Relaxed structures: Fm-3m CoSi2(110) on P6222 NbSi2(10-10)

3 cells of CoSi2(110) on 2 of NbSi2(10-10), with [1-1-2] along [0001]; the film is strained by +4.1% and +1.1% in the plane and −2.4% along its normal. The learned potential PET-MAD placed the film on the substrate, for up to three pairs of terminations. DFT then relaxed up to 6 Å on each side of the interface, with the rest of the substrate held and the rest of the film rigid, and the same atoms of each slab alone.

The interface (21 Co, 18 Nb and 78 Si atoms), relaxed in r2SCAN+rVV10:
117
Lattice="0 6.5756 0 -9.5691 0 0 0 0 38.4" pbc="T T F"
Si -8.531 0.24 7.359
Si -3.747 0.24 7.359
Si -5.822 4.141 7.364
Si -1.038 4.141 7.364
Si -7.174 2.189 7.764
Si -2.389 2.189 7.764
Nb -8.328 4.4 8.48
Nb -3.543 4.4 8.48
Nb -6.021 6.554 8.482
Nb -1.236 6.554 8.482
Si -9.565 2.189 9.083
Si -4.781 2.189 9.083
Si -5.913 4.407 9.921
Si -1.128 4.407 9.921
Si -8.44 6.552 9.916
Si -3.656 6.552 9.916
Nb -7.176 2.191 10.54
Nb -2.391 2.191 10.54
Si -5.927 0.017 11.186
Si -1.143 0.017 11.186
Si -8.426 4.366 11.184
Si -3.642 4.366 11.184
Si -4.784 2.192 11.803
Si 0.001 2.192 11.803
Nb -8.373 0 12.586
Nb -3.588 0 12.586
Nb -5.981 4.384 12.586
Nb -1.196 4.384 12.586
Si -7.176 2.192 13.341
Si -2.392 2.192 13.315
Si -6.034 0 14.017
Si -1.257 0.004 13.997
Si -8.319 4.383 14.017
Si -3.527 4.38 13.996
Nb -9.559 2.184 14.631
Nb -4.793 2.198 14.631
Si -8.311 0 15.325
Si -3.552 0.005 15.302
Si -6.041 4.383 15.325
Si -1.232 4.378 15.302
Si -2.392 2.191 15.854
Si -7.176 2.192 15.963
Nb -1.2 0.039 16.677
Nb -3.583 4.344 16.675
Nb -5.989 0.028 16.765
Nb -8.363 4.356 16.765
Si -9.528 2.184 17.646
Si -4.822 2.199 17.645
Si -8.379 0.055 17.982
Si -5.972 4.327 17.981
Si -1.199 4.39 18.017
Si -3.587 6.568 18.018
Nb -2.391 2.191 18.573
Nb -7.175 2.19 19.011
Co -5.563 0.001 20.093
Co -8.776 4.38 20.099
Si -4.661 2.131 20.275
Si -0.114 2.253 20.275
Si -6.465 4.483 20.277
Si -7.875 6.473 20.276
Si -3.223 0.106 20.355
Si -1.548 4.277 20.355
Co -2.386 2.191 20.895
Co -8.649 1.103 21.973
Si -6.335 1.068 22.038
Si -8.004 3.315 22.041
Co -5.689 3.281 21.974
Si -9.538 5.447 21.993
Si -4.802 5.511 21.992
Co -2.386 5.48 22.048
Si -1.338 0.9 22.247
Si -3.431 3.484 22.247
Co -2.385 2.192 23.792
Si -3.219 0.008 23.909
Si -9.531 2.219 23.889
Si -4.808 2.165 23.889
Co -8.781 4.405 23.876
Si -6.425 4.394 23.887
Si -1.552 4.376 23.909
Si -7.915 6.565 23.886
Co -5.559 6.554 23.875
Co -8.765 1.096 25.726
Si -6.415 1.121 25.726
Si -1.545 1.071 25.726
Si -7.924 3.263 25.726
Co -5.575 3.288 25.726
Si -3.225 3.313 25.726
Si -4.735 5.455 25.726
Co -2.386 5.48 25.726
Si -0.035 5.504 25.726
Si -3.226 0.027 27.537
Si -4.736 2.17 27.539
Si -0.036 2.219 27.537
Si -6.416 4.411 27.537
Si -1.546 4.362 27.539
Si -7.925 6.554 27.539
Co -5.574 0.001 27.551
Co -2.385 2.193 27.551
Co -8.764 4.385 27.551
Co -8.764 1.099 29.393
Si -6.411 1.124 29.379
Si -1.549 1.076 29.378
Si -7.928 3.268 29.378
Co -5.574 3.291 29.393
Si -3.221 3.316 29.379
Si -4.738 5.46 29.378
Co -2.385 5.483 29.393
Si -0.032 5.508 29.379
Co -5.571 0.004 31.142
Si -3.276 0.095 31.107
Si -4.675 2.104 31.104
Co -2.381 2.196 31.142
Si -0.086 2.287 31.107
Si -1.485 4.296 31.104
Co -8.761 4.388 31.142
Si -6.465 4.479 31.107
Si -7.865 6.488 31.104

The strained slab of Fm-3m CoSi2(110) alone (21 Co and 42 Si atoms), relaxed in r2SCAN+rVV10:
63
Lattice="0 6.5756 0 -9.5691 0 0 0 0 24" pbc="T T F"
Co -2.384 2.19 6.514
Co -8.763 4.381 6.514
Co -5.574 6.573 6.514
Si -3.257 0.068 6.573
Si -4.7 2.119 6.573
Si -0.067 2.26 6.573
Si -1.511 4.311 6.573
Si -6.447 4.452 6.573
Si -7.89 6.503 6.573
Co -8.763 1.094 8.309
Si -6.399 1.11 8.315
Si -1.558 1.078 8.315
Si -7.937 3.269 8.315
Co -5.574 3.286 8.309
Si -3.21 3.302 8.316
Si -4.747 5.461 8.315
Co -2.384 5.478 8.309
Si -0.02 5.494 8.316
Si -3.218 0.022 10.161
Si -4.739 2.166 10.161
Co -2.384 2.19 10.16
Si -0.028 2.214 10.161
Co -8.763 4.382 10.16
Si -6.408 4.406 10.161
Si -1.549 4.358 10.161
Si -7.929 6.55 10.161
Co -5.573 6.573 10.16
Co -8.763 1.094 12.001
Si -6.413 1.119 12
Si -1.543 1.069 12.001
Si -7.923 3.261 12.001
Co -5.574 3.286 12.001
Si -3.223 3.311 12
Si -4.733 5.453 12.001
Co -2.384 5.478 12.001
Si -0.034 5.503 12
Co -5.572 0 13.825
Si -3.224 0.025 13.812
Si -4.734 2.168 13.814
Co -2.383 2.191 13.825
Si -0.035 2.217 13.812
Co -8.762 4.383 13.825
Si -6.414 4.409 13.812
Si -1.544 4.36 13.814
Si -7.923 6.552 13.814
Co -8.762 1.097 15.667
Si -6.409 1.123 15.654
Si -1.547 1.074 15.653
Si -7.926 3.266 15.653
Co -5.572 3.289 15.667
Si -3.219 3.314 15.654
Si -4.736 5.458 15.653
Co -2.383 5.481 15.667
Si -0.03 5.506 15.654
Co -5.569 0.002 17.416
Si -3.274 0.093 17.381
Si -4.673 2.102 17.379
Co -2.38 2.194 17.416
Si -0.084 2.285 17.381
Si -1.483 4.294 17.379
Co -8.759 4.386 17.416
Si -6.463 4.477 17.381
Si -7.863 6.486 17.379

The interface (21 Co, 18 Nb and 78 Si atoms), relaxed in r2SCAN+rVV10:
117
Lattice="0 6.5756 0 -9.5691 0 0 0 0 38.4" pbc="T T F"
Nb -4.788 2.188 7.382
Nb -0.004 2.188 7.382
Si -5.918 4.39 7.786
Si -1.134 4.39 7.786
Si -8.439 6.562 7.777
Si -3.654 6.562 7.777
Si -7.18 2.19 8.418
Si -2.395 2.19 8.418
Nb -5.964 0.016 9.208
Nb -1.18 0.016 9.208
Nb -8.388 4.37 9.205
Nb -3.604 4.37 9.205
Si -9.566 2.193 10.003
Si -4.781 2.193 10.003
Si -8.412 0.003 10.579
Si -3.627 0.003 10.579
Si -5.942 4.379 10.578
Si -1.157 4.379 10.578
Nb -7.178 2.191 11.286
Nb -2.394 2.191 11.286
Si -8.435 4.39 11.904
Si -3.65 4.39 11.904
Si -5.918 6.57 11.908
Si -1.133 6.57 11.908
Si -4.785 2.192 12.571
Si 0 2.192 12.571
Nb -8.373 0 13.327
Nb -3.588 0 13.327
Nb -5.981 4.384 13.327
Nb -1.196 4.384 13.327
Si -7.178 2.193 14.079
Si -2.396 2.194 14.071
Si -6.028 0.014 14.726
Si -1.237 0.024 14.708
Si -8.322 4.378 14.749
Si -3.551 4.369 14.713
Nb -9.567 2.201 15.412
Nb -4.789 2.192 15.423
Si -6.068 4.391 16.015
Si -1.269 4.39 16.02
Si -8.272 6.564 16.023
Si -3.515 6.564 16.004
Si -7.178 2.204 16.685
Si -2.393 2.198 16.653
Nb -1.115 0.037 17.433
Nb -5.947 6.567 17.44
Nb -3.666 4.368 17.479
Nb -8.394 4.402 17.56
Si -9.553 2.171 18.285
Si -4.764 2.157 18.364
Si -3.325 0.118 18.535
Si -8.168 0.324 18.592
Si -6.079 4.133 18.607
Si -1.439 4.392 18.562
Co -7.019 5.592 20.053
Si -1.512 1.166 20.167
Si -2.988 3.35 20.208
Co -0.51 3.335 20.164
Si -9.418 5.535 20.244
Si -4.659 5.565 20.246
Si -6.181 1.166 20.278
Co -3.855 1.241 20.303
Si -7.82 3.403 20.31
Co -0.66 0.054 21.996
Co -7.043 2.259 22.033
Co -3.846 4.46 22.011
Si -7.848 0.069 22.081
Si -3.01 0.061 22.115
Si -9.415 2.224 22.095
Si -4.68 2.301 22.142
Si -1.476 4.435 22.079
Si -6.227 4.463 22.078
Si -6.216 1.142 23.917
Co -3.851 1.156 23.926
Si -1.478 1.166 23.901
Si -3.028 3.343 23.904
Si -7.871 3.366 23.914
Co -0.662 3.35 23.909
Si -9.414 5.533 23.902
Co -7.04 5.543 23.903
Si -4.666 5.553 23.91
Si -3.011 0.037 25.756
Si -7.881 0.087 25.755
Co -0.662 0.062 25.756
Si -9.39 2.229 25.756
Co -7.041 2.254 25.756
Si -4.691 2.279 25.755
Si -6.201 4.421 25.756
Co -3.852 4.446 25.756
Si -1.501 4.47 25.755
Si -6.202 1.136 27.569
Co -3.851 1.159 27.58
Si -1.502 1.185 27.567
Si -3.012 3.328 27.569
Si -7.882 3.377 27.567
Co -0.661 3.351 27.58
Si -9.391 5.52 27.569
Co -7.04 5.543 27.58
Si -4.692 5.569 27.567
Si -3.014 0.042 29.408
Si -7.877 0.09 29.409
Co -0.661 0.065 29.422
Si -9.394 2.234 29.408
Co -7.04 2.257 29.422
Si -4.687 2.282 29.409
Si -6.204 4.426 29.408
Co -3.85 4.449 29.422
Si -1.498 4.474 29.409
Si -6.141 1.07 31.134
Si -1.552 1.253 31.137
Si -2.951 3.262 31.134
Si -7.931 3.445 31.137
Si -9.331 5.454 31.134
Si -4.742 5.637 31.137
Co -3.847 1.162 31.172
Co -0.658 3.354 31.172
Co -7.037 5.546 31.172

The interface (21 Co, 18 Nb and 78 Si atoms), relaxed in r2SCAN+rVV10:
117
Lattice="0 6.5756 0 -9.5691 0 0 0 0 38.4" pbc="T T F"
Si -7.172 2.194 7.196
Si -2.387 2.194 7.196
Nb -8.309 4.39 7.872
Nb -3.525 4.39 7.872
Nb -6.044 6.571 7.871
Nb -1.26 6.571 7.871
Si -9.568 2.194 8.542
Si -4.783 2.194 8.542
Si -8.438 0.041 9.115
Si -3.653 0.041 9.115
Si -5.92 4.344 9.118
Si -1.136 4.344 9.118
Nb -7.179 2.193 9.925
Nb -2.395 2.193 9.925
Si -8.43 4.407 10.506
Si -3.645 4.407 10.506
Si -5.922 6.554 10.506
Si -1.138 6.554 10.506
Si -4.787 2.191 11.158
Si -0.003 2.191 11.158
Nb -8.374 0 11.948
Nb -3.589 0 11.948
Nb -5.98 4.386 11.947
Nb -1.195 4.386 11.947
Si -7.177 2.192 12.684
Si -2.392 2.192 12.684
Si -6.037 0 13.342
Si -1.253 0 13.342
Si -8.316 4.384 13.342
Si -3.532 4.384 13.342
Nb -4.785 2.192 14.025
Nb 0 2.192 14.014
Si -6.035 4.389 14.661
Si -1.25 4.389 14.666
Si -8.32 6.571 14.666
Si -3.534 6.572 14.661
Si -7.184 2.191 15.309
Si -2.386 2.194 15.309
Nb -1.197 0.002 16.091
Nb -8.373 4.383 16.091
Nb -3.584 4.39 16.096
Nb -5.986 6.57 16.096
Si -4.785 2.192 16.815
Si -0.001 2.192 16.873
Si -8.436 0.013 17.422
Si -3.595 0.08 17.445
Si -5.976 4.305 17.444
Si -1.134 4.371 17.422
Nb -7.165 2.133 18.099
Nb -2.406 2.252 18.099
Si -3.869 4.574 18.712
Si -5.704 6.386 18.712
Si -1.125 0.103 18.762
Si -8.446 4.283 18.762
Si -8.682 1.122 20.295
Si -3.953 1.164 20.341
Si -5.62 3.221 20.343
Si -0.891 3.262 20.295
Co -6.333 1.084 20.386
Co -3.24 3.301 20.387
Co -0.002 5.48 20.39
Si -2.32 5.402 20.522
Si -7.254 5.558 20.522
Co -0.002 2.192 22.138
Co -3.199 0.01 22.182
Si -0.817 0.028 22.244
Si -7.19 2.179 22.238
Si -2.383 2.205 22.237
Si -8.757 4.357 22.244
Co -6.375 4.375 22.182
Si -5.551 0.009 22.255
Si -4.023 4.376 22.256
Si -8.754 1.096 24.041
Si -0.821 3.288 24.041
Co -6.388 1.094 24.099
Si -4.017 1.112 24.06
Si -5.557 3.273 24.06
Co -3.186 3.291 24.099
Si -7.203 5.491 24.057
Si -2.371 5.469 24.057
Co -0.003 5.48 24.071
Co -3.193 0.001 25.914
Si -0.843 0.025 25.914
Si -7.222 2.217 25.914
Si -2.352 2.167 25.915
Co -0.003 2.192 25.914
Si -8.732 4.359 25.915
Co -6.383 4.384 25.914
Si -4.032 4.409 25.914
Si -5.542 6.551 25.915
Si -8.732 1.075 27.728
Co -6.381 1.098 27.739
Si -4.033 1.124 27.726
Si -5.543 3.266 27.728
Co -3.192 3.29 27.739
Si -0.844 3.316 27.726
Si -7.223 5.507 27.726
Si -2.353 5.458 27.728
Co -0.002 5.481 27.739
Co -3.192 0.004 29.581
Si -0.839 0.029 29.568
Si -7.218 2.221 29.568
Si -2.356 2.172 29.567
Co -0.002 2.196 29.581
Si -8.735 4.364 29.567
Co -6.381 4.387 29.581
Si -4.028 4.412 29.568
Si -5.545 6.556 29.567
Si -8.672 1.009 31.292
Co -6.378 1.101 31.33
Si -4.083 1.191 31.295
Si -5.482 3.2 31.292
Co -3.189 3.292 31.33
Si -0.893 3.383 31.295
Si -2.292 5.392 31.292
Co -9.568 5.484 31.33
Si -7.273 5.575 31.295
